Relaxed structures from a DFT study of O on As's site at the Ga core of the 90° Shockley partial in GaAs (F-43m)

They can include metastable forms and reference structures, such as a clean host or a free molecule. Learned potentials proposed many of the starting structures, and made any amorphous part.

The defect in the dipole's cell (As287Ga288O, charge +1), relaxed in r2SCAN:
576
Lattice="19.6274 -19.6999 0.0151 21.968 19.6999 -0.0305 0 0 16.0337" pbc="T T T"
Ga 22.737 -15.996 0.01
As 15.682 -13.536 0.009
As 22.63 -13.539 0.007
Ga 18.004 -12.713 0.01
As 10.973 -10.267 0.019
As 17.968 -10.25 0.006
Ga 20.289 -9.435 0.005
As 20.319 -6.974 0.006
As 27.198 -6.995 0
Ga 15.683 -6.166 0.005
Ga 22.639 -6.153 0.004
Ga 29.502 -6.205 0.019
Ga 8.588 -6.127 0.004
As 8.491 -3.667 0.004
As 22.752 -3.692 0.001
As 29.556 -3.747 0.013
Ga 3.814 -2.862 0.012
Ga 25.074 -2.866 -0.005
Ga 18.175 -2.83 0.035
Ga 1.116 0.419 0.019
Ga 20.761 0.437 0.034
As 35.447 2.825 0.002
As 21.127 2.877 0.002
As 14.401 2.984 0.002
Ga 23.464 3.709 -0.003
Ga 37.761 3.707 -0.014
Ga 16.654 3.804 -0.01
As 30.596 6.097 0.03
As 16.717 6.226 -0.001
As 23.577 6.164 -0.001
Ga 32.935 6.944 -0.003
Ga 19.013 7.012 -0.005
Ga 25.907 6.975 0.002
As 12.135 9.415 -0.016
As 25.943 9.436 -0.003
As 19.026 9.454 0.002
Ga 14.429 10.215 0.024
Ga 21.324 10.276 -0.007
Ga 28.268 10.256 0.007
As 21.282 12.729 -0.01
As 28.241 12.722 -0.01
Ga 16.685 13.47 -0.01
Ga 23.585 13.549 -0.014
As 23.477 16.004 -0.023
Ga 18.848 16.802 -0.021
As 3.462 -0.412 0.076
As 18.386 -0.379 0.089
Ga 7.982 0.408 0.061
Ga 30.582 3.612 0.084
As 14.401 12.652 0.068
Ga 31.866 -3.016 0.215
Ga 14.117 0.593 0.566
As 32.424 -0.626 0.723
Ga 11.753 0.563 1.371
As 34.719 -0.615 1.74
As 12.093 -3.678 1.843
Ga 12.127 -6.165 1.944
As 28.777 -0.479 1.948
Ga 24.305 0.429 1.934
As 11.024 2.902 1.887
Ga 13.243 3.851 1.95
Ga 8.714 7.003 1.946
As 16.989 -16.816 2.01
Ga 19.295 -15.984 2.014
As 19.174 -13.531 2.011
As 26.058 -13.517 1.991
Ga 14.471 -12.757 2.015
Ga 21.481 -12.715 2.009
As 14.463 -10.274 2.008
As 21.439 -10.259 2.007
As 28.309 -10.265 1.989
Ga 30.617 -9.511 2.002
Ga 9.798 -9.428 2.028
Ga 16.796 -9.446 2.013
Ga 23.743 -9.436 2.007
As 30.603 -7.083 2.009
As 16.836 -6.971 2.016
As 23.765 -6.983 2.006
As 9.783 -6.942 2.015
Ga 19.175 -6.157 2.012
Ga 26.071 -6.179 2.002
As 5.03 -3.669 2.024
As 19.299 -3.694 2.018
As 26.157 -3.721 1.999
Ga 14.5 -3.287 1.976
Ga 35.1 -3.033 2.008
Ga 21.639 -2.856 2.004
Ga 28.462 -2.937 2.013
As 21.941 -0.407 1.987
Ga 39.277 0.432 1.97
As 4.257 2.873 1.999
As 17.705 2.936 2.005
As 24.627 2.872 1.988
Ga 34.155 3.567 2.008
Ga 6.518 3.74 1.968
Ga 20.023 3.721 2.006
Ga 27.002 3.665 1.998
As 27.08 6.133 2
As 34.099 6.066 1.994
As 20.126 6.173 2.004
As 13.28 6.261 1.998
Ga 29.427 6.929 2.04
Ga 15.582 7.007 2.009
Ga 22.436 6.997 2.003
As 15.583 9.438 2.026
As 29.446 9.414 2.013
As 22.472 9.454 2.001
Ga 17.873 10.254 2.008
Ga 24.787 10.275 2.001
As 17.832 12.699 2.007
As 24.762 12.736 1.994
Ga 20.117 13.532 1.996
Ga 27.079 13.571 1.999
As 20.006 15.984 1.983
Ga 22.287 16.821 1.979
As 21.967 19.277 1.983
Ga 32.886 -6.3 2.116
Ga 7.349 -2.79 2.054
O 15.316 0.171 2.141
Ga 4.669 0.426 2.06
Ga 17.202 0.528 2.065
As 31.704 2.767 2.138
As 32.848 -3.869 2.24
As 7.064 -0.339 2.187
Ga 31.024 0.394 2.452
As 11.917 -0.426 3.637
Ga 14.262 0.434 3.817
Ga 11.18 -2.785 3.943
As 38.078 -0.427 3.913
Ga 27.631 0.402 3.903
Ga 35.692 0.414 3.879
As 14.32 2.903 3.933
Ga 9.897 3.786 3.914
As 9.862 6.22 3.938
As 20.45 -16.821 4.016
Ga 22.744 -15.994 4.019
As 15.678 -13.547 4.015
As 22.625 -13.544 4.013
Ga 18.001 -12.721 4.014
Ga 24.918 -12.726 4.006
As 10.974 -10.277 4.027
As 17.97 -10.259 4.013
As 24.867 -10.279 4.008
Ga 27.163 -9.484 3.998
Ga 13.299 -9.416 4.008
Ga 20.29 -9.442 4.011
As 20.322 -6.982 4.011
As 27.155 -7.049 4.007
As 13.307 -6.925 3.989
Ga 29.464 -6.338 4.013
Ga 22.638 -6.155 4.007
Ga 15.659 -6.13 4.008
Ga 8.665 -6.013 4.033
As 29.452 -3.923 4.002
As 36.234 -3.762 4.032
As 22.749 -3.698 4.005
As 15.749 -3.615 4.032
As 8.695 -3.5 4.028
Ga 3.79 -2.874 4.017
Ga 25.065 -2.878 3.999
Ga 18.15 -2.817 3.988
As 3.462 -0.419 4.013
As 18.393 -0.368 4.021
As 25.327 -0.424 3.971
Ga 1.139 0.424 3.992
Ga 20.792 0.439 3.984
As 28.142 2.824 4.025
As 21.142 2.882 4.002
As 35.418 2.856 3.996
As 7.617 2.972 3.989
Ga 16.601 3.745 4.01
Ga 23.48 3.706 3.995
Ga 37.758 3.695 3.977
As 16.688 6.184 4.02
As 23.591 6.167 4.001
Ga 32.937 6.931 4.009
Ga 12.145 7.019 4.006
Ga 18.991 6.985 4.01
Ga 25.922 6.987 4.002
As 12.132 9.445 4.012
As 19.015 9.433 4.009
As 25.966 9.457 4.001
Ga 14.438 10.203 4.04
Ga 21.313 10.263 4.006
Ga 28.296 10.296 4.011
As 21.274 12.716 4
As 28.301 12.782 4
Ga 16.686 13.488 4.019
Ga 23.575 13.539 3.996
As 23.461 15.992 3.985
Ga 18.85 16.822 3.98
Ga 30.565 3.605 4.133
As 30.591 6.09 4.073
As 14.419 12.631 4.08
Ga 31.66 -3.043 4.244
Ga 8.153 0.579 4.258
As 31.141 -0.639 4.772
Ga 10.419 0.566 5.314
As 28.836 -0.626 5.762
As 34.772 -0.479 5.927
Ga 39.256 0.421 5.927
As 10.968 2.907 5.901
As 16.966 -16.824 6.015
Ga 19.28 -15.996 6.019
As 19.164 -13.539 6.021
As 26.055 -13.513 6.021
Ga 14.51 -12.712 6.019
Ga 21.474 -12.723 6.019
As 21.43 -10.266 6.018
As 28.312 -10.268 6.001
As 14.483 -10.243 6.009
Ga 30.611 -9.486 6.033
Ga 9.812 -9.405 6.031
Ga 16.809 -9.42 6.009
Ga 23.734 -9.446 6.01
As 30.6 -7.056 6.041
As 23.749 -6.995 6.014
As 9.822 -6.912 6.03
As 16.841 -6.949 6.006
Ga 26.055 -6.206 6.012
Ga 12.166 -6.072 6.018
Ga 19.177 -6.137 6.004
As 26.116 -3.759 6.013
As 5.005 -3.697 6.013
As 19.284 -3.677 5.994
As 12.225 -3.584 6.022
Ga 28.417 -3.032 5.988
Ga 21.628 -2.852 6.001
Ga 35.074 -2.943 6.019
Ga 7.309 -2.809 6.016
As 21.925 -0.403 5.988
Ga 4.506 0.419 6.042
Ga 24.264 0.44 5.983
As 4.253 2.879 6.008
As 17.701 2.878 6.011
As 24.609 2.882 6.007
Ga 6.524 3.745 6.01
Ga 13.251 3.699 5.969
Ga 20.015 3.702 6.009
Ga 26.969 3.696 6
Ga 34.235 3.685 6.038
As 34.154 6.147 6.012
As 13.27 6.153 5.986
As 20.126 6.159 6.011
As 27.072 6.157 6.013
Ga 8.719 6.992 5.959
Ga 15.556 6.979 6.027
Ga 22.437 6.984 6.006
Ga 29.416 6.967 6.049
As 15.574 9.416 6.043
As 22.47 9.441 6.007
As 29.452 9.444 6.023
Ga 17.869 10.232 6.014
Ga 24.784 10.261 6.005
As 17.838 12.676 6.011
As 24.751 12.72 5.999
Ga 20.117 13.536 6.002
Ga 27.065 13.548 5.998
As 20.007 15.993 5.989
Ga 22.291 16.83 5.988
As 21.985 19.289 5.962
Ga 32.894 -6.288 6.094
Ga 14.611 -2.751 6.069
As 6.799 -0.392 6.069
As 14.961 -0.306 6.098
Ga 17.337 0.43 6.093
As 32.86 -3.854 6.174
As 31.906 2.822 6.152
Ga 32.544 0.44 6.459
As 10.224 -0.396 7.633
Ga 10.808 -2.782 7.925
As 25.473 -0.418 7.929
Ga 27.875 0.417 7.894
Ga 35.929 0.39 7.882
Ga 9.89 3.759 7.922
As 20.444 -16.822 8.024
Ga 22.737 -15.995 8.023
As 15.683 -13.534 8.027
As 22.63 -13.537 8.023
Ga 18.003 -12.705 8.025
Ga 24.914 -12.685 8.013
As 10.978 -10.258 8.038
As 17.965 -10.24 8.021
As 24.879 -10.239 8.016
Ga 13.311 -9.426 8.016
Ga 20.286 -9.426 8.019
Ga 27.184 -9.442 8.004
As 13.351 -6.952 7.995
As 20.311 -6.964 8.018
As 27.195 -6.993 8.018
Ga 29.5 -6.205 8.038
Ga 8.59 -6.122 8.035
Ga 15.69 -6.128 8.017
Ga 22.632 -6.146 8.016
As 36.225 -3.789 8.006
As 8.502 -3.666 8.032
As 15.82 -3.668 8.007
As 22.742 -3.684 8.011
As 29.552 -3.746 8.033
Ga 3.814 -2.862 8.028
Ga 18.18 -2.855 8.019
Ga 25.066 -2.862 8.008
As 18.536 -0.416 8.031
As 38.228 -0.434 7.965
Ga 1.124 0.419 8.031
Ga 20.851 0.433 8.005
As 35.448 2.826 8.02
As 7.645 2.875 7.998
As 21.142 2.879 8.015
As 28.177 2.855 7.982
As 14.382 3.008 8.007
Ga 23.472 3.713 8.012
Ga 37.762 3.708 8.004
Ga 16.659 3.767 8.018
As 30.598 6.101 8.047
As 9.852 6.194 7.958
As 16.717 6.199 8.025
As 23.582 6.167 8.016
Ga 12.148 6.97 7.99
Ga 19.009 7.004 8.017
Ga 25.911 6.977 8.019
Ga 32.936 6.952 8.016
As 12.137 9.402 8.004
As 19.025 9.448 8.021
As 25.946 9.438 8.015
Ga 14.427 10.213 8.047
Ga 21.322 10.273 8.011
Ga 28.27 10.259 8.027
As 21.281 12.727 8.007
As 28.244 12.723 8.01
Ga 16.685 13.469 8.009
Ga 23.584 13.549 8.004
As 23.477 16.004 7.993
Ga 18.848 16.802 7.996
As 3.473 -0.41 8.082
Ga 7.933 0.398 8.066
Ga 30.581 3.615 8.101
As 14.4 12.651 8.087
Ga 31.863 -3.015 8.233
Ga 13.903 0.632 8.252
As 32.419 -0.626 8.741
Ga 11.668 0.603 9.313
As 34.716 -0.614 9.758
As 12.239 -3.575 9.868
As 10.983 2.92 9.91
As 16.992 -16.815 10.027
Ga 19.297 -15.981 10.03
As 19.174 -13.526 10.027
As 26.054 -13.51 10.004
Ga 14.472 -12.75 10.032
Ga 21.481 -12.709 10.025
As 14.465 -10.267 10.026
As 21.435 -10.251 10.023
As 28.308 -10.263 10.004
Ga 30.618 -9.518 10.019
Ga 9.813 -9.395 10.045
Ga 16.796 -9.428 10.029
Ga 23.739 -9.43 10.022
As 30.603 -7.088 10.026
As 16.832 -6.956 10.033
As 23.757 -6.975 10.022
As 9.825 -6.903 10.031
Ga 26.064 -6.175 10.018
Ga 12.17 -6.056 9.96
Ga 19.17 -6.145 10.029
As 5.026 -3.669 10.041
As 19.293 -3.685 10.035
As 26.146 -3.716 10.016
Ga 35.099 -3.033 10.025
Ga 21.632 -2.852 10.021
Ga 28.453 -2.933 10.03
Ga 14.675 -2.796 9.996
As 28.763 -0.475 9.967
As 21.964 -0.405 10.005
Ga 24.317 0.429 9.953
Ga 39.284 0.432 9.986
As 4.25 2.872 10.013
As 17.723 2.878 10.024
As 24.633 2.875 10.006
Ga 34.154 3.569 10.024
Ga 20.024 3.708 10.023
Ga 27.005 3.67 10.015
Ga 6.505 3.75 9.977
Ga 13.222 3.813 9.987
As 27.087 6.139 10.017
As 34.1 6.07 10.011
As 13.279 6.231 10.02
As 20.13 6.162 10.021
Ga 8.712 7.005 9.957
Ga 15.579 6.991 10.029
Ga 22.437 6.993 10.02
As 15.581 9.426 10.043
As 29.46 9.429 10.03
As 22.472 9.451 10.018
Ga 17.87 10.248 10.025
Ga 24.786 10.274 10.018
As 17.831 12.694 10.024
As 24.76 12.735 10.011
Ga 20.116 13.53 10.012
Ga 27.077 13.57 10.016
As 20.006 15.983 9.999
Ga 22.287 16.821 9.995
As 21.975 19.279 9.999
Ga 32.884 -6.299 10.133
Ga 7.344 -2.794 10.076
As 15.206 -0.389 10.083
Ga 4.664 0.424 10.077
Ga 17.494 0.424 10.054
Ga 29.434 6.941 10.057
As 7.05 -0.34 10.21
As 31.702 2.768 10.154
As 32.847 -3.868 10.257
Ga 31.014 0.396 10.467
As 11.783 -0.371 11.648
Ga 11.182 -2.754 11.921
As 38.081 -0.426 11.928
Ga 27.622 0.404 11.929
Ga 35.694 0.415 11.894
Ga 9.869 3.803 11.935
As 20.45 -16.82 12.033
Ga 22.744 -15.994 12.037
As 15.68 -13.545 12.03
As 22.625 -13.542 12.029
Ga 18.002 -12.714 12.031
Ga 24.917 -12.723 12.023
As 10.978 -10.269 12.041
As 17.968 -10.251 12.029
As 24.865 -10.276 12.023
Ga 27.162 -9.484 12.014
Ga 13.3 -9.397 12.02
Ga 20.288 -9.432 12.031
As 20.314 -6.971 12.034
As 27.152 -7.049 12.021
As 13.319 -6.907 11.997
Ga 29.461 -6.337 12.026
Ga 15.667 -6.103 12.034
Ga 22.631 -6.148 12.029
Ga 8.668 -6.006 12.038
As 29.449 -3.921 12.016
As 36.234 -3.763 12.047
As 22.738 -3.69 12.03
As 15.768 -3.634 12.047
As 8.698 -3.499 12.042
Ga 3.785 -2.874 12.032
Ga 25.057 -2.874 12.021
Ga 18.15 -2.837 12.036
As 3.468 -0.417 12.039
As 25.315 -0.419 12.006
Ga 1.144 0.424 12.013
Ga 20.865 0.431 12.043
As 28.14 2.826 12.044
As 14.303 2.87 11.979
As 21.155 2.879 12.023
As 35.419 2.857 12.011
As 7.589 2.992 12.005
Ga 16.593 3.695 12.023
Ga 23.486 3.708 12.014
Ga 37.761 3.697 11.993
As 16.686 6.148 12.03
As 9.854 6.231 11.956
As 23.596 6.169 12.018
Ga 32.938 6.937 12.024
Ga 12.147 7.004 12.026
Ga 18.984 6.972 12.023
Ga 25.925 6.989 12.018
As 12.133 9.434 12.029
As 19.012 9.422 12.024
As 25.968 9.459 12.017
Ga 21.309 10.257 12.022
Ga 28.298 10.299 12.025
As 21.271 12.712 12.016
As 28.304 12.784 12.014
Ga 16.685 13.487 12.035
Ga 23.572 13.537 12.012
As 23.457 15.991 12.002
Ga 18.851 16.821 11.996
As 18.52 -0.398 12.094
Ga 14.065 0.406 12.113
Ga 30.564 3.607 12.15
As 30.593 6.094 12.089
Ga 14.437 10.202 12.053
As 14.419 12.629 12.094
Ga 31.658 -3.042 12.259
Ga 8.089 0.603 12.301
As 31.138 -0.638 12.787
Ga 10.335 0.607 13.325
As 28.835 -0.627 13.781
As 34.773 -0.479 13.941
Ga 39.256 0.421 13.944
As 10.954 2.925 13.915
As 16.967 -16.824 14.032
Ga 19.281 -15.995 14.036
As 19.165 -13.539 14.037
As 26.053 -13.506 14.042
Ga 14.51 -12.712 14.033
Ga 21.474 -12.723 14.036
As 21.431 -10.266 14.034
As 28.311 -10.267 14.019
As 14.483 -10.244 14.018
Ga 30.61 -9.484 14.044
Ga 9.812 -9.406 14.044
Ga 16.81 -9.424 14.035
Ga 23.734 -9.447 14.028
As 16.843 -6.955 14.025
As 23.749 -6.995 14.031
As 9.822 -6.913 14.038
Ga 26.055 -6.207 14.028
Ga 12.164 -6.069 14.016
Ga 19.177 -6.135 14.041
As 26.116 -3.76 14.029
As 4.997 -3.699 14.027
As 19.282 -3.674 14.047
As 12.224 -3.58 14.007
Ga 28.416 -3.033 14.004
Ga 21.626 -2.851 14.038
Ga 35.074 -2.942 14.034
Ga 7.299 -2.814 14.019
Ga 24.26 0.44 14.035
As 4.25 2.878 14.03
As 17.7 2.874 14.033
As 24.609 2.882 14.03
Ga 13.249 3.687 13.997
Ga 20.013 3.698 14.022
Ga 26.968 3.696 14.021
Ga 6.515 3.754 14.035
As 13.268 6.145 14.017
As 34.154 6.147 14.026
As 20.125 6.156 14.026
As 27.072 6.157 14.031
Ga 8.718 6.993 13.983
Ga 15.553 6.975 14.028
Ga 22.436 6.982 14.021
As 22.469 9.44 14.023
As 29.452 9.444 14.037
Ga 17.868 10.23 14.027
Ga 24.783 10.26 14.02
As 17.838 12.675 14.026
As 24.75 12.719 14.014
Ga 20.116 13.535 14.018
Ga 27.064 13.547 14.01
As 20.006 15.992 14.005
Ga 22.29 16.83 14.005
As 21.984 19.289 13.98
As 30.6 -7.054 14.053
Ga 32.894 -6.287 14.108
Ga 14.615 -2.755 14.056
As 6.794 -0.399 14.126
As 21.92 -0.402 14.073
Ga 4.503 0.417 14.08
Ga 17.325 0.425 14.082
Ga 34.235 3.685 14.053
Ga 29.416 6.966 14.065
As 15.572 9.413 14.053
As 32.86 -3.854 14.187
As 31.906 2.822 14.167
As 14.953 -0.323 14.309
Ga 32.545 0.44 14.473
As 10.31 -0.359 15.664
Ga 10.783 -2.772 15.866
Ga 27.883 0.415 15.916
Ga 35.929 0.389 15.897
Ga 9.899 3.757 15.948
As 20.443 -16.822 16.043
Ga 24.915 -12.687 16.036
As 24.881 -10.241 16.034
Ga 13.308 -9.445 16.027
Ga 27.185 -9.443 16.023
As 13.338 -6.97 16
As 36.225 -3.789 16.021
As 15.805 -3.67 16.017
As 25.484 -0.423 15.96
As 38.227 -0.434 15.98
As 7.653 2.878 16.016
As 28.178 2.853 16
As 9.855 6.194 15.982
Ga 12.145 6.986 16.004
